Relaxed surfaces of TeSb2 (P-3m1)

Miller indices refer to the conventional cell with roughly a = 4.3 Å, c = 5.5 Å. A slab's termination, or an adsorbate's site, needn't be the most stable one. Unless it was free, the lattice is the bulk crystal's, which may come from another functional.

A (01-11) slab (10 Sb and 5 Te atoms), relaxed in r2SCAN+rVV10:
15
Lattice="4.3588 0 0 -2.1794 6.6609 0 0 0 26.826" pbc="T T F"
Te 0 0.512 6.842
Sb 0 4.937 7.1
Sb 2.179 2.669 7.276
Sb 0 4.879 9.981
Te 2.179 2.548 10.127
Sb 0 0.238 10.268
Sb 2.179 6.571 13.168
Te 0 4.279 13.413
Sb 2.179 1.986 13.658
Sb 2.179 1.658 16.558
Te 2.179 6.009 16.699
Sb 0 3.678 16.845
Sb 2.179 5.888 19.55
Sb 0 3.62 19.726
Te 2.179 1.384 19.984

A (01-12) slab (14 Sb and 7 Te atoms), relaxed in r2SCAN+rVV10:
21
Lattice="4.3588 0 0 0 9.3335 0 0 0 29.2274" pbc="T T F"
Sb 2.179 2.472 7.318
Te 0 0.604 7.367
Sb 2.179 7.452 8.663
Sb 0 5.577 9.319
Te 2.179 3.121 10.076
Sb 0 0.983 10.892
Sb 2.179 8.322 11.389
Te 0 6.067 12.181
Sb 2.179 3.947 13.256
Sb 0 1.877 13.666
Te 2.179 9.16 14.614
Sb 0 7.11 15.562
Sb 2.179 5.039 15.971
Te 0 2.92 17.046
Sb 2.179 0.665 17.838
Sb 0 8.004 18.335
Te 2.179 5.866 19.152
Sb 0 3.409 19.909
Sb 2.179 1.535 20.565
Sb 2.179 6.515 21.909
Te 0 8.382 21.861

A (02-21) slab (18 Sb and 9 Te atoms), relaxed in r2SCAN+rVV10 with the first 11 atoms held:
27
Lattice="4.3588 0 0 -2.1794 11.6069 0 0 0 29.6878" pbc="T T F"
Sb 2.179 9.872 11.839
Sb 2.179 0.228 12.494
Te 0 2.455 13.059
Sb 2.179 4.682 13.624
Sb 0 6.646 14.279
Te 2.179 8.873 14.844
Sb 0 11.1 15.409
Sb 0 1.456 16.064
Te 2.179 3.683 16.629
Sb 0 5.91 17.193
Sb 2.179 7.873 17.849
Sb 0.001 4.181 7.019
Te 2.181 6.057 7.135
Sb 0.002 8.682 8.381
Sb 2.182 10.534 8.97
Te 2.174 1.601 9.108
Sb 0.001 3.448 9.823
Sb 2.177 5.473 10.766
Te 0.003 7.551 11.052
Te -0.003 10.194 18.636
Sb 0.002 0.666 18.922
Sb 2.178 2.69 19.865
Te 0.005 4.538 20.58
Sb 2.177 7.211 20.718
Sb -0.002 9.063 21.306
Te -0.001 0.081 22.553
Sb 2.178 1.957 22.669

A (12-31) slab (20 Sb and 10 Te atoms), relaxed in r2SCAN+rVV10:
30
Lattice="7.0083 0 0 -0.231 9.3307 0 0 0 26.7545" pbc="T T F"
Te 0.158 9.06 6.988
Sb 0.177 2.808 7.251
Sb -0.036 5.961 7.358
Te 2.853 2.869 8.221
Sb 2.633 6.001 8.481
Sb 2.496 9.107 8.58
Sb 5.779 2.806 9.776
Te 5.66 6.011 9.854
Sb 5.477 9.216 9.955
Sb 1.454 6.016 11.17
Te 1.178 9.186 11.192
Sb 1.293 3.041 11.375
Sb 4.118 9.287 12.516
Te 4.066 3.1 12.712
Sb 3.954 6.276 12.84
Sb 6.889 3.155 13.915
Te 6.778 6.331 14.043
Sb 6.726 0.145 14.238
Sb 2.542 6.391 15.38
Te 2.657 0.245 15.563
Sb 2.382 3.416 15.585
Sb 5.367 0.216 16.8
Te 5.183 3.421 16.901
Sb 5.065 6.625 16.978
Sb 1.34 0.325 18.175
Sb 1.203 3.431 18.274
Te 0.982 6.562 18.533
Sb 3.872 3.47 19.396
Sb 3.659 6.624 19.503
Te 3.678 0.371 19.766
